Relaxed structures from a DFT study of PF3 adsorbed on Rh(111) precovered with 6.0 N per nm²

They can include metastable forms and reference structures, such as a clean host or a free molecule. Learned potentials proposed many of the starting structures, and made any amorphous part.

A slab (F3N6PRh64), relaxed in rev-vdW-DF2 with the first 32 atoms held:
74
Lattice="10.7803 0 0 -5.3901 9.336 0 0 0 22.5" pbc="T T F"
Rh 0 1.556 6
Rh 2.695 1.556 6
Rh 5.39 1.556 6
Rh 8.085 1.556 6
Rh -1.347 3.89 6
Rh 1.347 3.89 6
Rh 4.043 3.89 6
Rh 6.738 3.89 6
Rh -2.695 6.224 6
Rh 0 6.224 6
Rh 2.695 6.224 6
Rh 5.39 6.224 6
Rh -4.043 8.558 6
Rh -1.348 8.558 6
Rh 1.348 8.558 6
Rh 4.043 8.558 6
Rh 1.347 0.778 8.2
Rh 4.043 0.778 8.2
Rh 6.738 0.778 8.2
Rh 9.433 0.778 8.2
Rh 0 3.112 8.2
Rh 2.695 3.112 8.2
Rh 5.39 3.112 8.2
Rh 8.085 3.112 8.2
Rh -1.347 5.446 8.2
Rh 1.347 5.446 8.2
Rh 4.043 5.446 8.2
Rh 6.738 5.446 8.2
Rh -2.695 7.78 8.2
Rh 0 7.78 8.2
Rh 2.695 7.78 8.2
Rh 5.39 7.78 8.2
Rh 2.691 0.009 10.329
Rh 1.35 2.326 10.333
Rh 6.739 2.332 10.331
Rh 5.387 4.67 10.333
Rh 1.339 7 10.329
Rh 0.016 0.007 10.381
Rh -1.345 2.335 10.36
Rh 4.049 2.336 10.418
Rh 0 4.663 10.379
Rh 2.695 4.673 10.374
Rh 8.068 4.656 10.357
Rh -4.04 7 10.37
Rh -1.353 7.006 10.373
Rh 4.038 7.013 10.392
Rh 0.008 9.333 10.371
Rh 2.704 9.327 10.393
Rh 5.416 1.512 12.611
Rh 8.134 1.543 12.606
Rh -0.041 1.585 12.614
Rh -1.369 3.918 12.63
Rh 1.378 3.911 12.604
Rh 4.014 3.934 12.604
Rh -2.67 6.19 12.629
Rh 2.694 6.234 12.595
Rh 5.396 6.285 12.606
Rh -4.032 8.506 12.614
Rh -1.324 8.583 12.595
Rh 1.359 8.567 12.598
Rh 2.701 1.565 12.725
Rh 6.706 3.877 12.709
Rh 4.108 8.6 12.734
Rh -0.02 6.215 12.81
N 6.765 2.209 13.715
N 1.236 2.428 13.715
N 5.281 4.768 13.707
N 1.432 7.064 13.734
N -2.671 9.209 13.718
N -1.443 5.384 13.828
P 4.143 8.623 14.901
F 5.342 9.309 15.644
F 4.148 7.254 15.667
F 2.966 9.319 15.669

A slab (F3N6PRh64), relaxed in rev-vdW-DF2 with the first 32 atoms held:
74
Lattice="10.7803 0 0 -5.3901 9.336 0 0 0 22.5" pbc="T T F"
Rh 0 1.556 6
Rh 2.695 1.556 6
Rh 5.39 1.556 6
Rh 8.085 1.556 6
Rh -1.347 3.89 6
Rh 1.347 3.89 6
Rh 4.043 3.89 6
Rh 6.738 3.89 6
Rh -2.695 6.224 6
Rh 0 6.224 6
Rh 2.695 6.224 6
Rh 5.39 6.224 6
Rh -4.043 8.558 6
Rh -1.348 8.558 6
Rh 1.348 8.558 6
Rh 4.043 8.558 6
Rh 1.347 0.778 8.2
Rh 4.043 0.778 8.2
Rh 6.738 0.778 8.2
Rh 9.433 0.778 8.2
Rh 0 3.112 8.2
Rh 2.695 3.112 8.2
Rh 5.39 3.112 8.2
Rh 8.085 3.112 8.2
Rh -1.347 5.446 8.2
Rh 1.347 5.446 8.2
Rh 4.043 5.446 8.2
Rh 6.738 5.446 8.2
Rh -2.695 7.78 8.2
Rh 0 7.78 8.2
Rh 2.695 7.78 8.2
Rh 5.39 7.78 8.2
Rh -2.69 4.662 10.331
Rh 1.35 7.009 10.33
Rh 4.029 6.998 10.345
Rh -2.706 9.333 10.331
Rh 5.383 0.005 10.383
Rh -1.343 2.339 10.358
Rh 1.355 2.32 10.351
Rh 4.043 2.333 10.377
Rh 6.745 2.346 10.352
Rh 0.012 4.668 10.384
Rh 2.697 4.668 10.379
Rh 5.392 4.668 10.372
Rh -1.347 7.003 10.365
Rh 6.734 6.994 10.389
Rh 2.687 9.333 10.366
Rh 5.391 9.33 10.364
Rh 8.075 1.482 12.63
Rh -0.063 1.607 12.633
Rh 2.741 1.58 12.582
Rh 6.698 3.916 12.585
Rh -2.659 6.217 12.6
Rh 2.68 6.183 12.585
Rh 5.33 6.241 12.641
Rh -0.015 6.259 12.589
Rh -1.384 8.537 12.591
Rh 4.119 8.584 12.629
Rh 5.434 1.59 12.65
Rh 1.352 3.836 12.652
Rh 4.041 3.893 12.715
Rh -1.339 3.881 12.771
Rh -4.061 8.552 12.797
Rh 1.352 8.577 12.782
N 2.788 0.085 13.711
N 7.967 4.719 13.709
N 1.344 6.883 13.71
N 6.74 0.88 13.826
N 0.076 3.067 13.827
N 5.298 7.721 13.828
P 4.037 3.899 14.889
F 3.001 4.8 15.648
F 3.776 2.553 15.653
F 5.332 4.348 15.652

A slab (F3N6PRh64), relaxed in rev-vdW-DF2 with the first 32 atoms held:
74
Lattice="10.7803 0 0 -5.3901 9.336 0 0 0 22.5" pbc="T T F"
Rh 0 1.556 6
Rh 2.695 1.556 6
Rh 5.39 1.556 6
Rh 8.085 1.556 6
Rh -1.347 3.89 6
Rh 1.347 3.89 6
Rh 4.043 3.89 6
Rh 6.738 3.89 6
Rh -2.695 6.224 6
Rh 0 6.224 6
Rh 2.695 6.224 6
Rh 5.39 6.224 6
Rh -4.043 8.558 6
Rh -1.348 8.558 6
Rh 1.348 8.558 6
Rh 4.043 8.558 6
Rh 1.347 0.778 8.2
Rh 4.043 0.778 8.2
Rh 6.738 0.778 8.2
Rh 9.433 0.778 8.2
Rh 0 3.112 8.2
Rh 2.695 3.112 8.2
Rh 5.39 3.112 8.2
Rh 8.085 3.112 8.2
Rh -1.347 5.446 8.2
Rh 1.347 5.446 8.2
Rh 4.043 5.446 8.2
Rh 6.738 5.446 8.2
Rh -2.695 7.78 8.2
Rh 0 7.78 8.2
Rh 2.695 7.78 8.2
Rh 5.39 7.78 8.2
Rh 5.385 0.016 10.323
Rh 4.041 2.334 10.348
Rh -2.696 4.673 10.318
Rh -0.01 4.666 10.344
Rh 4.036 7.002 10.332
Rh 2.707 0.009 10.373
Rh 8.08 0.003 10.367
Rh 1.346 2.328 10.367
Rh 6.743 2.33 10.427
Rh 9.422 2.333 10.379
Rh 2.697 4.661 10.377
Rh 5.4 4.675 10.376
Rh -4.044 7.003 10.373
Rh -1.34 6.999 10.368
Rh 1.35 7.01 10.374
Rh 5.392 9.326 10.356
Rh 0.019 1.574 12.647
Rh -1.33 3.864 12.581
Rh 1.31 3.944 12.633
Rh 4.086 3.932 12.593
Rh 6.737 3.917 12.587
Rh 0.037 6.214 12.637
Rh -2.676 6.295 12.611
Rh 5.418 6.26 12.596
Rh -1.326 8.5 12.606
Rh -3.987 8.584 12.642
Rh 1.38 8.579 12.565
Rh 4.038 8.59 12.592
Rh 8.142 1.535 12.726
Rh 5.39 1.562 12.714
Rh 2.671 1.608 12.805
Rh 2.695 6.216 12.812
N -2.668 4.694 13.638
N 4.15 7.093 13.718
N 0.029 9.189 13.703
N 1.268 0.735 13.807
N 4.057 2.506 13.772
N 1.259 5.404 13.833
P 8.189 1.533 14.892
F 9.428 2.144 15.636
F 8.109 0.165 15.654
F 7.057 2.298 15.663

A slab (F3N6PRh64), relaxed in rev-vdW-DF2 with the first 32 atoms held:
74
Lattice="10.7803 0 0 -5.3901 9.336 0 0 0 22.5" pbc="T T F"
Rh 0 1.556 6
Rh 2.695 1.556 6
Rh 5.39 1.556 6
Rh 8.085 1.556 6
Rh -1.347 3.89 6
Rh 1.347 3.89 6
Rh 4.043 3.89 6
Rh 6.738 3.89 6
Rh -2.695 6.224 6
Rh 0 6.224 6
Rh 2.695 6.224 6
Rh 5.39 6.224 6
Rh -4.043 8.558 6
Rh -1.348 8.558 6
Rh 1.348 8.558 6
Rh 4.043 8.558 6
Rh 1.347 0.778 8.2
Rh 4.043 0.778 8.2
Rh 6.738 0.778 8.2
Rh 9.433 0.778 8.2
Rh 0 3.112 8.2
Rh 2.695 3.112 8.2
Rh 5.39 3.112 8.2
Rh 8.085 3.112 8.2
Rh -1.347 5.446 8.2
Rh 1.347 5.446 8.2
Rh 4.043 5.446 8.2
Rh 6.738 5.446 8.2
Rh -2.695 7.78 8.2
Rh 0 7.78 8.2
Rh 2.695 7.78 8.2
Rh 5.39 7.78 8.2
Rh 2.707 0.005 10.335
Rh 5.384 0.006 10.329
Rh -1.347 2.339 10.321
Rh 8.081 4.668 10.332
Rh 4.033 6.997 10.329
Rh 0.012 0 10.378
Rh 1.344 2.336 10.362
Rh 4.046 2.321 10.384
Rh 6.757 2.344 10.383
Rh -0.012 4.658 10.369
Rh 2.704 4.665 10.394
Rh 5.376 4.676 10.388
Rh -4.038 7.003 10.385
Rh -1.345 7.006 10.396
Rh 1.338 7.005 10.372
Rh 2.701 9.331 10.369
Rh 8.114 1.521 12.604
Rh 0.026 1.562 12.592
Rh 2.671 1.615 12.614
Rh 5.444 1.589 12.605
Rh 1.354 3.901 12.64
Rh 6.686 3.92 12.626
Rh 0.029 6.196 12.635
Rh 5.387 6.234 12.592
Rh -2.682 6.256 12.596
Rh -4.046 8.559 12.6
Rh 1.383 8.575 12.588
Rh 4.058 8.573 12.591
Rh -1.378 3.88 12.717
Rh -1.331 8.558 12.722
Rh 4.081 3.82 12.761
Rh 2.68 6.214 12.806
N 2.583 0.083 13.704
N 5.534 0.059 13.705
N 9.453 2.207 13.727
N 7.968 4.76 13.717
N 4.133 7.084 13.724
N 1.26 5.386 13.826
P 4.127 3.687 14.922
F 5.063 2.63 15.608
F 2.801 3.348 15.689
F 4.563 4.943 15.752

A slab (N6Rh64), relaxed in rev-vdW-DF2 with the first 32 atoms held:
70
Lattice="10.7803 0 0 -5.3901 9.336 0 0 0 22.5" pbc="T T F"
Rh 0 1.556 6
Rh 2.695 1.556 6
Rh 5.39 1.556 6
Rh 8.085 1.556 6
Rh -1.347 3.89 6
Rh 1.347 3.89 6
Rh 4.043 3.89 6
Rh 6.738 3.89 6
Rh -2.695 6.224 6
Rh 0 6.224 6
Rh 2.695 6.224 6
Rh 5.39 6.224 6
Rh -4.043 8.558 6
Rh -1.348 8.558 6
Rh 1.348 8.558 6
Rh 4.043 8.558 6
Rh 1.347 0.778 8.2
Rh 4.043 0.778 8.2
Rh 6.738 0.778 8.2
Rh 9.433 0.778 8.2
Rh 0 3.112 8.2
Rh 2.695 3.112 8.2
Rh 5.39 3.112 8.2
Rh 8.085 3.112 8.2
Rh -1.347 5.446 8.2
Rh 1.347 5.446 8.2
Rh 4.043 5.446 8.2
Rh 6.738 5.446 8.2
Rh -2.695 7.78 8.2
Rh 0 7.78 8.2
Rh 2.695 7.78 8.2
Rh 5.39 7.78 8.2
Rh -2.686 4.665 10.333
Rh 1.344 7.013 10.333
Rh 4.028 7.005 10.346
Rh -2.707 9.328 10.333
Rh 5.384 0.001 10.383
Rh -1.343 2.339 10.362
Rh 1.35 2.317 10.351
Rh 4.046 2.326 10.359
Rh 6.751 2.345 10.353
Rh 0.004 4.671 10.385
Rh 2.689 4.67 10.361
Rh 5.395 4.674 10.357
Rh -1.348 7.004 10.366
Rh 6.738 6.998 10.391
Rh 2.687 9.333 10.368
Rh 5.391 9.332 10.367
Rh 4.04 3.895 12.547
Rh 8.069 1.486 12.633
Rh -0.06 1.613 12.635
Rh 2.751 1.602 12.593
Rh 5.42 1.606 12.638
Rh 1.368 3.842 12.638
Rh 6.678 3.92 12.594
Rh -2.662 6.215 12.602
Rh 2.691 6.167 12.594
Rh 5.323 6.225 12.632
Rh -0.01 6.264 12.593
Rh -1.39 8.544 12.594
Rh 4.12 8.583 12.631
Rh -1.342 3.884 12.782
Rh -4.059 8.557 12.806
Rh 1.352 8.576 12.788
N 2.787 0.101 13.716
N 7.956 4.717 13.714
N 1.357 6.88 13.713
N 6.721 0.889 13.816
N 0.091 3.079 13.818
N 5.301 7.708 13.817
